Relaxed structures from a DFT study of Mo at the coincidence interface of Rh(111) with β-Si3N4(0001)

They can include metastable forms and reference structures, such as a clean host or a free molecule. Learned potentials proposed many of the starting structures, and made any amorphous part.

A periodic cell (MoN96Rh124Si72), relaxed in r2SCAN with the first 67 atoms held:
293
Lattice="13.4368 0 0 -6.7184 11.6366 0 0 0 22.7301" pbc="T T T"
Rh 10.272 2.327 1.402
Rh 6.217 4.758 1.366
Rh -0.51 6.887 1.366
Rh 3.595 9.337 1.402
Rh -5.709 11.634 1.366
Rh -0.433 11.614 1.402
Rh -0.466 2.345 1.535
Rh 4.921 2.306 1.535
Rh 8.904 4.659 1.485
Rh 2.261 6.991 1.535
Rh -1.768 9.264 1.485
Rh 6.298 9.356 1.485
Rh 11.728 0.051 1.618
Rh 7.529 2.377 1.618
Rh 0.896 9.215 1.618
Rh 3.647 0.031 1.661
Rh 8.957 0.002 1.681
Rh 2.267 2.318 1.717
Rh -1.8 4.586 1.661
Rh 0.871 4.637 1.717
Rh 3.578 4.687 1.717
Rh -3.114 6.835 1.651
Rh 4.869 7.025 1.661
Rh 7.474 7.039 1.651
Rh -4.362 9.404 1.651
N 11.208 1.064 20.898
N 2.041 1.397 20.892
N 6.912 1.42 20.898
N 4.489 4.951 20.892
N 0.186 5.294 20.892
N 8.804 5.269 20.897
N -2.246 8.872 20.897
N 6.876 9.138 20.897
N 2.033 9.158 20.898
Si 5.164 1.6 20.961
Si -1.199 2.488 20.961
Si 9.484 3.67 20.998
Si -1.53 5.523 21.014
Si 5.545 6.323 21.014
Si 2.751 7.554 20.961
Si 5.152 9.348 20.998
Si -1.201 10.26 20.998
Si -4.018 11.432 21.014
N -2.229 3.908 21.07
N 4.496 7.736 21.07
N -2.269 11.634 21.07
N 2.239 3.881 22.198
N 8.957 0.002 22.286
Si 10.708 0.246 22.33
Si 7.87 1.396 22.33
Si 1.521 2.25 22.301
N -0.155 2.424 22.279
N 4.697 2.535 22.279
Si 4.01 4.075 22.301
Si 1.185 5.318 22.301
N 2.175 6.682 22.279
N -4.48 7.76 22.282
Si 1.574 10 22.33
N 9.006 2.753 22.417
Si 8.342 6.039 22.371
N 6.59 6.101 22.415
N -1.86 6.539 22.415
Si -2.683 8.087 22.371
Si 7.775 9.152 22.371
N 4.597 10.22 22.417
N -0.169 10.305 22.417
N -4.733 10.638 22.415
Rh 6.283 1.538 3.692
Rh 11.615 1.557 3.687
Rh 8.926 6.192 3.747
Rh -3.104 8.521 3.746
Rh 2.246 8.561 3.694
Rh 0.879 1.536 3.759
Rh 3.627 1.559 3.822
Rh 8.953 1.572 3.795
Rh -0.472 3.845 3.828
Rh 4.945 3.885 3.764
Rh 7.599 3.894 3.803
Rh 10.295 3.866 3.804
Rh -1.783 6.198 3.791
Rh 0.879 6.23 3.76
Rh 6.249 6.207 3.791
Rh 3.557 6.25 3.825
Rh -0.453 8.524 3.81
Rh 4.907 8.553 3.795
Rh 7.605 8.577 3.751
Rh -4.476 10.883 3.789
Rh -1.77 10.875 3.797
Rh 0.881 10.86 3.795
Rh 3.587 10.865 3.794
Rh 6.283 10.869 3.806
Rh 2.237 3.883 3.876
Rh 2.221 0.796 5.947
Rh -4.486 7.769 5.88
Rh -3.125 10.094 5.941
Rh 4.954 0.797 5.978
Rh 7.619 0.796 5.954
Rh 10.304 0.77 5.958
Rh 12.968 0.787 5.965
Rh 0.871 3.112 6.013
Rh 3.59 3.09 6.012
Rh 6.272 3.095 5.979
Rh 8.959 3.119 5.986
Rh 11.636 3.086 5.991
Rh -0.433 5.446 5.953
Rh 4.921 5.421 5.956
Rh 7.601 5.428 5.951
Rh 10.288 5.444 5.968
Rh 2.249 5.456 6.011
Rh -1.793 7.761 5.972
Rh 0.899 7.777 5.985
Rh 3.56 7.785 5.986
Rh 6.267 7.779 5.964
Rh -5.824 10.095 5.979
Rh -0.458 10.095 5.989
Rh 2.218 10.089 5.956
Rh 4.921 10.085 5.968
Rh 0.865 0.026 8.12
Rh 3.552 0.029 8.081
Rh 8.947 0.012 8.134
Rh 6.276 4.645 8.136
Rh -1.76 4.681 8.101
Rh -3.185 7.013 8.135
Rh -0.439 7.005 8.138
Rh 4.912 6.958 8.098
Rh 7.643 7.006 8.106
Rh -4.486 9.274 8.138
Rh 6.261 0.054 8.155
Rh 2.225 2.329 8.167
Rh 10.324 2.319 8.152
Rh 7.64 2.384 8.194
Rh 0.896 4.676 8.161
Rh 3.587 4.654 8.161
Rh 8.987 4.678 8.18
Rh -1.829 9.341 8.178
Rh 0.828 9.328 8.2
Rh 3.548 9.302 8.154
Rh 4.929 11.6 8.156
Rh -0.433 2.333 8.269
Rh 4.915 2.354 8.276
Rh 2.224 6.98 8.271
Rh 6.297 9.263 8.252
Rh 6.319 6.243 10.183
Rh -1.839 6.281 10.192
Rh -4.551 10.829 10.173
Rh 8.99 1.584 10.33
Rh 10.479 3.844 10.291
Rh 2.239 3.889 10.295
Rh 4.797 8.424 10.299
Rh 3.548 10.84 10.304
Rh 0.85 10.917 10.327
Rh -1.867 11.032 10.289
Rh 11.618 1.438 10.355
Rh 6.385 1.641 10.37
Rh 2.098 8.627 10.373
Rh 6.219 10.816 10.371
Rh 0.922 1.475 10.52
Rh 3.551 1.724 10.527
Rh -0.295 3.84 10.513
Rh 7.681 3.942 10.455
Rh 4.969 3.958 10.507
Rh 3.464 6.114 10.515
Rh 0.801 6.225 10.505
Rh 8.951 6.261 10.494
Mo 7.646 8.525 10.487
Rh -3.206 8.573 10.49
Rh -0.508 8.591 10.451
N 2.084 1.353 12.283
Si 9.315 3.673 12.322
N 4.497 4.998 12.281
N 0.151 5.265 12.272
N 8.632 5.258 12.289
Si -1.573 5.544 12.311
Si 5.605 6.351 12.323
N -2.176 8.704 12.294
N 7.022 9.095 12.331
Si 5.323 9.478 12.315
Si -1.138 10.08 12.324
Si -4.033 11.347 12.316
N 11.239 1.204 12.387
N 6.772 1.335 12.391
Si 5.079 1.534 12.374
Si -1.182 2.569 12.366
N 11.084 3.938 12.38
Si 2.84 7.5 12.373
N 4.605 7.832 12.393
N 2.144 9.049 12.393
N -2.25 11.479 12.383
N 2.245 3.869 13.584
N 2.251 11.622 13.616
Si 10.713 0.229 13.67
Si 7.883 1.37 13.676
Si 1.565 2.269 13.677
Si 3.972 4.083 13.675
Si 1.2 5.26 13.674
Si 8.239 6.137 13.724
N -4.449 7.715 13.704
Si -2.718 7.902 13.723
Si 1.58 9.998 13.677
N 4.778 10.289 13.74
N -0.167 2.499 13.77
N 4.639 2.465 13.77
N 8.879 2.817 13.753
N -2.015 6.33 13.785
N 6.522 6.329 13.791
N 2.264 6.646 13.77
Si 7.972 9.123 13.763
N -0.171 10.142 13.752
N -4.495 10.557 13.788
N 11.204 1.031 15.165
N 2.011 1.407 15.151
N 6.938 1.405 15.169
Si 5.196 1.603 15.186
Si -1.194 2.441 15.184
Si 9.44 3.667 15.179
N 11.196 3.855 15.156
N 4.489 4.9 15.151
N 0.231 5.297 15.15
N 8.727 5.274 15.173
Si -1.52 5.46 15.196
Si 5.512 6.333 15.198
Si 2.729 7.561 15.186
N 4.478 7.759 15.155
N -2.221 8.775 15.167
N 2.027 9.167 15.168
N 6.951 9.162 15.185
Si 5.203 9.37 15.175
Si -1.187 10.198 15.176
Si -3.981 11.441 15.195
N -2.229 11.625 15.153
Si 10.708 0.185 16.596
Si 7.921 1.406 16.601
Si 1.534 2.26 16.595
N -0.217 2.434 16.621
N 4.717 2.459 16.621
N 8.946 2.837 16.629
N 2.243 3.87 16.58
Si 3.992 4.062 16.595
Si 1.204 5.29 16.595
Si 8.252 6.137 16.612
N -2 6.331 16.632
N 6.498 6.314 16.637
N 2.229 6.72 16.623
N -4.473 7.747 16.616
Si -2.724 7.937 16.611
Si 7.925 9.165 16.626
Si 1.536 10.021 16.598
N -0.217 10.193 16.625
N 4.722 10.219 16.621
N -4.487 10.6 16.639
N 2.243 11.628 16.591
N 11.214 1.021 18.043
N 2.004 1.404 18.042
N 6.944 1.434 18.047
N 4.499 4.903 18.04
N 0.222 5.315 18.04
N 2.003 9.167 18.046
Si 5.191 1.604 18.064
Si -1.199 2.455 18.061
Si 9.453 3.68 18.075
N -2.238 3.875 18.087
N 8.725 5.282 18.054
Si -1.53 5.487 18.087
Si 5.525 6.334 18.087
Si 2.733 7.564 18.063
N 4.483 7.753 18.087
N -2.219 8.783 18.05
N 6.938 9.191 18.059
Si 5.187 9.362 18.074
Si -1.197 10.216 18.073
Si -3.987 11.438 18.088
N -2.239 11.631 18.087
Si 10.707 0.182 19.48
Si 7.926 1.421 19.482
Si 1.524 2.267 19.476
N -0.225 2.45 19.494
N 4.709 2.457 19.493
N 8.963 2.84 19.526
N 2.24 3.878 19.49
Si 3.993 4.064 19.477
Si 1.202 5.303 19.477
Si 8.259 6.143 19.493
N 6.509 6.316 19.534
N -2.006 6.355 19.532
N 2.236 6.726 19.495
N -4.478 7.756 19.517
Si -2.73 7.957 19.494
Si 7.912 9.169 19.499
Si 1.524 10.03 19.48
N -0.224 10.218 19.524
N 4.699 10.21 19.523
N -4.5 10.597 19.535
N 2.24 11.635 19.508

A periodic cell (MoN96Rh124Si72), relaxed in r2SCAN with the first 67 atoms held:
293
Lattice="13.4368 0 0 -6.7184 11.6366 0 0 0 22.7301" pbc="T T T"
Rh 10.272 2.327 1.402
Rh 6.217 4.758 1.366
Rh -0.51 6.887 1.366
Rh 3.595 9.337 1.402
Rh -5.709 11.634 1.366
Rh -0.433 11.614 1.402
Rh -0.466 2.345 1.535
Rh 4.921 2.306 1.535
Rh 8.904 4.659 1.485
Rh 2.261 6.991 1.535
Rh -1.768 9.264 1.485
Rh 6.298 9.356 1.485
Rh 11.728 0.051 1.618
Rh 7.529 2.377 1.618
Rh 0.896 9.215 1.618
Rh 3.647 0.031 1.661
Rh 8.957 0.002 1.681
Rh 2.267 2.318 1.717
Rh -1.8 4.586 1.661
Rh 0.871 4.637 1.717
Rh 3.578 4.687 1.717
Rh -3.114 6.835 1.651
Rh 4.869 7.025 1.661
Rh 7.474 7.039 1.651
Rh -4.362 9.404 1.651
N 11.208 1.064 20.898
N 2.041 1.397 20.892
N 6.912 1.42 20.898
N 4.489 4.951 20.892
N 0.186 5.294 20.892
N 8.804 5.269 20.897
N -2.246 8.872 20.897
N 6.876 9.138 20.897
N 2.033 9.158 20.898
Si 5.164 1.6 20.961
Si -1.199 2.488 20.961
Si 9.484 3.67 20.998
Si -1.53 5.523 21.014
Si 5.545 6.323 21.014
Si 2.751 7.554 20.961
Si 5.152 9.348 20.998
Si -1.201 10.26 20.998
Si -4.018 11.432 21.014
N -2.229 3.908 21.07
N 4.496 7.736 21.07
N -2.269 11.634 21.07
N 2.239 3.881 22.198
N 8.957 0.002 22.286
Si 10.708 0.246 22.33
Si 7.87 1.396 22.33
Si 1.521 2.25 22.301
N -0.155 2.424 22.279
N 4.697 2.535 22.279
Si 4.01 4.075 22.301
Si 1.185 5.318 22.301
N 2.175 6.682 22.279
N -4.48 7.76 22.282
Si 1.574 10 22.33
N 9.006 2.753 22.417
Si 8.342 6.039 22.371
N 6.59 6.101 22.415
N -1.86 6.539 22.415
Si -2.683 8.087 22.371
Si 7.775 9.152 22.371
N 4.597 10.22 22.417
N -0.169 10.305 22.417
N -4.733 10.638 22.415
Rh 6.282 1.527 3.691
Rh 11.613 1.544 3.692
Rh 8.922 6.179 3.745
Rh -3.112 8.517 3.739
Rh 2.243 8.551 3.692
Rh 7.6 8.568 3.748
Rh 0.875 1.514 3.752
Rh 3.624 1.548 3.826
Rh 8.948 1.557 3.799
Rh -0.475 3.833 3.825
Rh 4.944 3.874 3.763
Rh 7.598 3.884 3.804
Rh 10.293 3.853 3.8
Rh -1.782 6.187 3.792
Rh 0.879 6.219 3.769
Rh 3.555 6.241 3.822
Rh 6.248 6.199 3.792
Rh -0.453 8.514 3.809
Rh 4.903 8.547 3.793
Rh 0.878 10.847 3.796
Rh -4.478 10.87 3.792
Rh -1.776 10.863 3.805
Rh 3.583 10.851 3.807
Rh 6.273 10.856 3.81
Rh 2.235 3.873 3.875
Rh 2.213 0.782 5.947
Rh -1.809 7.748 5.944
Rh 8.942 7.756 5.87
Rh 4.944 0.778 5.989
Rh 7.613 0.777 5.96
Rh 10.299 0.754 5.959
Rh 12.962 0.773 5.989
Rh 0.866 3.085 5.987
Rh 3.581 3.077 6.013
Rh 6.267 3.081 5.976
Rh 8.957 3.105 5.987
Rh 11.633 3.067 5.987
Rh -0.436 5.427 5.96
Rh 2.238 5.435 6.017
Rh 4.912 5.404 5.953
Rh 7.597 5.421 5.961
Rh 10.287 5.425 5.961
Rh 0.886 7.756 5.993
Rh 3.558 7.77 5.967
Rh 6.264 7.761 5.956
Rh -3.143 10.073 5.963
Rh -0.469 10.072 5.998
Rh 2.211 10.068 5.961
Rh 4.923 10.07 5.995
Rh 7.607 10.091 5.97
Rh 0.864 0.003 8.135
Rh 3.539 0.019 8.094
Rh -1.778 4.649 8.093
Rh 6.265 4.62 8.13
Rh 4.914 6.936 8.093
Rh -3.188 7.003 8.107
Rh 7.645 6.999 8.121
Rh -4.489 9.258 8.133
Rh 2.23 11.608 8.148
Rh 6.264 0.021 8.162
Rh 2.212 2.321 8.152
Rh 7.636 2.348 8.175
Rh 10.321 2.285 8.157
Rh 3.586 4.64 8.17
Rh 0.891 4.689 8.224
Rh 8.983 4.66 8.179
Rh -0.426 6.985 8.186
Rh -1.835 9.317 8.176
Rh 0.833 9.307 8.202
Rh 3.541 9.267 8.157
Rh 6.256 9.257 8.182
Rh 4.931 11.561 8.207
Rh -0.446 2.303 8.254
Rh 4.91 2.335 8.27
Rh 2.236 6.959 8.27
Rh -1.884 6.223 10.175
Rh 6.348 6.184 10.178
Rh -4.525 10.802 10.186
Rh 8.98 1.516 10.312
Rh 2.233 3.83 10.292
Rh 10.44 3.803 10.301
Rh 4.793 8.367 10.297
Rh -1.867 11.02 10.288
Rh 11.599 1.369 10.37
Rh 6.388 1.603 10.36
Rh -0.337 3.799 10.443
Rh 7.67 3.879 10.41
Mo 0.754 6.183 10.392
Rh 2.051 8.535 10.411
Rh -3.176 8.553 10.447
Rh 0.82 10.847 10.354
Rh 3.548 10.777 10.352
Rh 0.918 1.467 10.525
Rh 3.547 1.683 10.514
Rh 4.961 3.958 10.5
Rh 8.948 6.196 10.475
Rh -0.567 8.485 10.523
Rh 7.585 8.49 10.467
Rh 6.254 10.765 10.455
Rh 3.362 6.087 10.581
N 2.089 1.378 12.282
Si 9.333 3.727 12.336
N 4.49 5.026 12.275
N 8.687 5.312 12.317
N 0.202 5.383 12.268
Si -1.544 5.561 12.302
Si 5.633 6.354 12.315
N -2.099 8.719 12.254
N 6.99 9.29 12.282
Si 5.277 9.503 12.325
Si -1.088 10.132 12.322
Si -4.008 11.382 12.312
N 11.263 1.209 12.397
N 6.782 1.386 12.392
Si 5.09 1.573 12.367
Si -1.162 2.569 12.359
N 11.119 3.949 12.378
Si 2.887 7.547 12.412
N 4.641 7.839 12.394
N 2.226 9.121 12.4
N -2.225 11.507 12.383
N 8.975 0.027 13.628
N 2.251 3.903 13.587
Si 10.716 0.255 13.684
Si 7.892 1.41 13.677
Si 1.576 2.297 13.68
Si 3.979 4.11 13.675
Si 1.221 5.307 13.686
Si 8.266 6.194 13.725
N -4.445 7.785 13.658
Si -2.7 7.939 13.691
Si 7.965 9.198 13.709
Si 1.604 10.036 13.692
N -0.155 2.527 13.77
N 4.641 2.492 13.768
N 8.895 2.852 13.752
N -2.007 6.357 13.77
N 6.541 6.356 13.788
N 2.283 6.693 13.79
N -0.145 10.169 13.762
N 4.751 10.306 13.758
N -4.463 10.596 13.783
N 0.24 5.329 15.149
N 4.506 0.014 15.154
N 11.215 1.058 15.172
N 2.024 1.434 15.152
N 6.947 1.44 15.167
Si 5.205 1.63 15.184
Si -1.184 2.47 15.184
Si 9.45 3.703 15.179
N -2.23 3.885 15.154
N 4.501 4.925 15.15
N 8.747 5.316 15.173
Si -1.513 5.491 15.189
Si 5.526 6.357 15.196
Si 2.745 7.594 15.207
N 4.494 7.784 15.164
N -2.208 8.798 15.151
N 2.043 9.197 15.181
N 6.962 9.202 15.158
Si 5.213 9.397 15.177
Si -1.173 10.222 15.177
Si -3.963 11.469 15.194
N 8.969 0.016 16.596
Si 10.716 0.206 16.6
Si 7.928 1.431 16.599
Si 1.541 2.281 16.596
N -0.209 2.457 16.623
N 4.722 2.479 16.62
N 8.951 2.865 16.624
N 2.25 3.892 16.579
Si 4 4.083 16.593
Si 1.21 5.311 16.597
Si 8.261 6.161 16.614
N 6.506 6.334 16.638
N -1.992 6.354 16.628
N 2.237 6.741 16.63
N -4.466 7.771 16.602
Si -2.717 7.96 16.598
Si 7.932 9.189 16.606
Si 1.544 10.045 16.608
N -0.209 10.21 16.63
N 4.73 10.24 16.625
N -4.477 10.621 16.631
N 11.219 1.036 18.049
N 2.008 1.417 18.041
N 6.948 1.449 18.044
N 4.505 4.917 18.042
N 0.225 5.329 18.039
N -2.216 8.797 18.046
N 6.946 9.204 18.046
N 4.484 0.007 18.086
Si 5.194 1.617 18.061
Si -1.194 2.47 18.062
Si 9.458 3.696 18.076
N -2.233 3.89 18.085
N 8.731 5.299 18.054
Si -1.527 5.502 18.082
Si 5.53 6.348 18.088
Si 2.739 7.578 18.071
N 4.488 7.766 18.09
N 2.009 9.182 18.052
Si 5.194 9.376 18.073
Si -1.194 10.229 18.075
Si -3.984 11.451 18.087
N 8.96 0.006 19.51
Si 10.71 0.188 19.48
Si 7.927 1.429 19.481
Si 1.527 2.273 19.478
N -0.222 2.457 19.496
N 4.711 2.463 19.494
N 8.965 2.848 19.523
N 2.242 3.884 19.489
Si 3.995 4.07 19.475
Si 1.203 5.308 19.477
Si 8.261 6.15 19.496
N 6.512 6.323 19.536
N -2.004 6.362 19.531
N 2.237 6.731 19.496
N -4.476 7.764 19.514
Si -2.729 7.964 19.489
Si 7.912 9.176 19.493
Si 1.526 10.038 19.485
N -0.222 10.224 19.526
N 4.703 10.217 19.524
N -4.499 10.604 19.531

A periodic cell (MoN96Rh124Si72), relaxed in r2SCAN with the first 67 atoms held:
293
Lattice="13.4368 0 0 -6.7184 11.6366 0 0 0 22.7301" pbc="T T T"
Rh 10.272 2.327 1.402
Rh 6.217 4.758 1.366
Rh -0.51 6.887 1.366
Rh 3.595 9.337 1.402
Rh -5.709 11.634 1.366
Rh -0.433 11.614 1.402
Rh -0.466 2.345 1.535
Rh 4.921 2.306 1.535
Rh 8.904 4.659 1.485
Rh 2.261 6.991 1.535
Rh -1.768 9.264 1.485
Rh 6.298 9.356 1.485
Rh 11.728 0.051 1.618
Rh 7.529 2.377 1.618
Rh 0.896 9.215 1.618
Rh 3.647 0.031 1.661
Rh 8.957 0.002 1.681
Rh 2.267 2.318 1.717
Rh -1.8 4.586 1.661
Rh 0.871 4.637 1.717
Rh 3.578 4.687 1.717
Rh -3.114 6.835 1.651
Rh 4.869 7.025 1.661
Rh 7.474 7.039 1.651
Rh -4.362 9.404 1.651
N 11.208 1.064 20.898
N 2.041 1.397 20.892
N 6.912 1.42 20.898
N 4.489 4.951 20.892
N 0.186 5.294 20.892
N 8.804 5.269 20.897
N -2.246 8.872 20.897
N 6.876 9.138 20.897
N 2.033 9.158 20.898
Si 5.164 1.6 20.961
Si -1.199 2.488 20.961
Si 9.484 3.67 20.998
Si -1.53 5.523 21.014
Si 5.545 6.323 21.014
Si 2.751 7.554 20.961
Si 5.152 9.348 20.998
Si -1.201 10.26 20.998
Si -4.018 11.432 21.014
N -2.229 3.908 21.07
N 4.496 7.736 21.07
N -2.269 11.634 21.07
N 2.239 3.881 22.198
N 8.957 0.002 22.286
Si 10.708 0.246 22.33
Si 7.87 1.396 22.33
Si 1.521 2.25 22.301
N -0.155 2.424 22.279
N 4.697 2.535 22.279
Si 4.01 4.075 22.301
Si 1.185 5.318 22.301
N 2.175 6.682 22.279
N -4.48 7.76 22.282
Si 1.574 10 22.33
N 9.006 2.753 22.417
Si 8.342 6.039 22.371
N 6.59 6.101 22.415
N -1.86 6.539 22.415
Si -2.683 8.087 22.371
Si 7.775 9.152 22.371
N 4.597 10.22 22.417
N -0.169 10.305 22.417
N -4.733 10.638 22.415
Rh 6.272 1.536 3.679
Rh 11.627 1.56 3.676
Rh -3.102 8.519 3.749
Rh 2.253 8.546 3.678
Rh 0.881 1.531 3.764
Rh 3.628 1.554 3.826
Rh 8.956 1.56 3.802
Rh -0.47 3.839 3.829
Rh 4.95 3.879 3.765
Rh 7.604 3.885 3.809
Rh 10.296 3.856 3.806
Rh -1.782 6.193 3.792
Rh 0.882 6.228 3.761
Rh 3.558 6.247 3.827
Rh 6.253 6.203 3.793
Rh 8.926 6.185 3.75
Rh -0.448 8.524 3.81
Rh 4.908 8.552 3.8
Rh 7.608 8.573 3.75
Rh -4.474 10.878 3.792
Rh -1.771 10.869 3.806
Rh 0.887 10.858 3.803
Rh 3.589 10.86 3.808
Rh 6.279 10.867 3.811
Rh 2.239 3.877 3.876
Rh 2.223 0.793 5.945
Rh -0.427 5.436 5.946
Rh 4.919 5.409 5.947
Rh 8.956 7.758 5.883
Rh 4.954 0.786 5.989
Rh 7.634 0.785 5.978
Rh 10.296 0.756 5.979
Rh 12.97 0.782 5.979
Rh 0.872 3.105 6.015
Rh 3.593 3.083 6.015
Rh 6.275 3.085 5.982
Rh 8.965 3.117 5.992
Rh 11.639 3.075 5.993
Rh 7.603 5.425 5.968
Rh 10.295 5.43 5.967
Rh 2.251 5.451 6.012
Rh -1.784 7.753 5.967
Rh 0.906 7.771 5.98
Rh 3.564 7.777 5.99
Rh 6.272 7.764 5.963
Rh -5.822 10.096 5.971
Rh -3.133 10.081 5.967
Rh -0.464 10.086 5.991
Rh 2.22 10.097 5.979
Rh 4.933 10.074 5.991
Rh 0.889 0.009 8.132
Rh 3.532 0.025 8.099
Rh 6.264 4.642 8.136
Rh -1.743 4.685 8.104
Rh 4.931 6.928 8.1
Rh -3.175 7.006 8.134
Rh -0.44 6.984 8.133
Rh 7.651 7.006 8.13
Rh -4.481 9.265 8.135
Rh 6.29 0.042 8.157
Mo 8.958 0 8.163
Rh 2.228 2.325 8.165
Rh 10.326 2.291 8.161
Rh 7.656 2.361 8.195
Rh 3.588 4.645 8.16
Rh 0.901 4.665 8.162
Rh 8.993 4.668 8.183
Rh -1.822 9.335 8.182
Rh 0.842 9.326 8.195
Rh 3.536 9.304 8.158
Rh 6.261 9.272 8.183
Rh 4.932 11.584 8.191
Rh -0.433 2.321 8.271
Rh 4.924 2.339 8.273
Rh 2.229 6.971 8.269
Rh 6.343 6.199 10.189
Rh -1.824 6.274 10.191
Rh -4.521 10.803 10.188
Rh 9.005 1.543 10.319
Rh 10.471 3.848 10.3
Rh 2.242 3.877 10.294
Rh 4.817 8.406 10.3
Rh 3.553 10.823 10.317
Rh 0.879 10.905 10.315
Rh -1.848 11.018 10.298
Rh 11.644 1.405 10.37
Rh 6.4 1.626 10.373
Rh 2.111 8.604 10.369
Rh 6.265 10.776 10.449
Rh 0.931 1.466 10.509
Rh 3.553 1.704 10.511
Rh -0.296 3.824 10.512
Rh 4.984 3.946 10.508
Rh 7.691 3.921 10.468
Rh 3.464 6.102 10.515
Rh 0.806 6.215 10.503
Rh 8.993 6.209 10.453
Rh 7.593 8.501 10.467
Rh -3.155 8.564 10.465
Rh -0.522 8.581 10.452
N 2.075 1.365 12.282
Si 9.314 3.71 12.336
N 4.491 4.992 12.278
N 0.146 5.272 12.278
N 8.631 5.287 12.288
Si -1.575 5.557 12.318
Si 5.599 6.34 12.317
N -2.188 8.711 12.296
N 6.984 9.262 12.296
Si 5.279 9.471 12.335
Si -1.157 10.085 12.335
Si -4.027 11.369 12.319
N 11.23 1.213 12.395
N 6.77 1.36 12.397
Si 5.08 1.553 12.371
Si -1.194 2.58 12.371
N 11.08 3.952 12.388
Si 2.831 7.5 12.371
N 4.601 7.82 12.387
N 2.153 9.061 12.394
N -2.246 11.496 12.387
N 2.238 3.877 13.589
N 2.239 11.635 13.618
Si 10.699 0.241 13.679
Si 7.877 1.386 13.68
Si 1.557 2.277 13.679
Si 3.964 4.088 13.677
Si 1.193 5.267 13.677
Si 8.228 6.167 13.717
N 8.956 7.753 13.678
Si -2.744 7.919 13.722
Si 7.947 9.177 13.722
Si 1.577 10.006 13.678
N -0.175 2.508 13.773
N 4.632 2.473 13.772
N 8.877 2.831 13.752
N -2.034 6.346 13.788
N 6.511 6.342 13.787
N 2.258 6.653 13.771
N -0.175 10.148 13.75
N 4.734 10.289 13.75
N -4.481 10.578 13.789
N 4.49 -0.001 15.158
N 11.198 1.041 15.17
N 2.008 1.417 15.152
N 6.934 1.419 15.171
Si 5.193 1.613 15.187
Si -1.2 2.452 15.187
Si 9.434 3.684 15.178
N 11.19 3.867 15.159
N 4.484 4.908 15.151
N 0.223 5.308 15.152
N 8.723 5.294 15.165
Si -1.529 5.474 15.198
Si 5.504 6.342 15.196
Si 2.723 7.569 15.187
N 4.472 7.768 15.157
N -2.232 8.786 15.167
N 2.02 9.175 15.17
N 6.942 9.189 15.168
Si 5.192 9.38 15.178
Si -1.192 10.206 15.177
Si -3.979 11.453 15.198
N 8.957 0 16.593
Si 10.703 0.192 16.6
Si 7.917 1.416 16.601
Si 1.53 2.268 16.596
N -0.221 2.442 16.623
N 4.713 2.467 16.623
N 8.941 2.849 16.627
N 2.238 3.878 16.581
Si 3.987 4.07 16.596
Si 1.198 5.298 16.596
Si 8.246 6.148 16.609
N -2.006 6.34 16.635
N 6.492 6.323 16.634
N 2.224 6.727 16.623
N -4.48 7.757 16.608
Si -2.731 7.947 16.611
Si 7.918 9.177 16.611
Si 1.532 10.028 16.6
N -0.221 10.197 16.625
N 4.715 10.226 16.626
N -4.49 10.609 16.636
N 11.211 1.027 18.046
N 2.001 1.409 18.041
N 6.941 1.439 18.047
N 4.497 4.909 18.041
N 0.218 5.321 18.041
N 2 9.172 18.046
N 4.477 -0.001 18.088
Si 5.188 1.609 18.064
Si -1.202 2.461 18.063
Si 9.45 3.687 18.075
N -2.241 3.881 18.088
N 8.722 5.289 18.051
Si -1.533 5.493 18.088
Si 5.522 6.339 18.087
Si 2.73 7.569 18.063
N 4.48 7.758 18.087
N -2.224 8.789 18.051
N 6.936 9.196 18.052
Si 5.185 9.367 18.075
Si -1.2 10.221 18.074
Si -3.991 11.443 18.088
N 8.957 0.001 19.509
Si 10.706 0.184 19.482
Si 7.925 1.424 19.482
Si 1.523 2.269 19.477
N -0.226 2.452 19.494
N 4.707 2.46 19.494
N 8.961 2.844 19.524
N 2.239 3.88 19.491
Si 3.992 4.066 19.477
Si 1.201 5.305 19.477
Si 8.257 6.145 19.493
N 6.508 6.319 19.533
N -2.008 6.358 19.533
N 2.234 6.728 19.495
N -4.48 7.759 19.515
Si -2.733 7.96 19.494
Si 7.909 9.171 19.494
Si 1.523 10.032 19.481
N -0.225 10.22 19.524
N 4.698 10.213 19.524
N -4.503 10.6 19.534
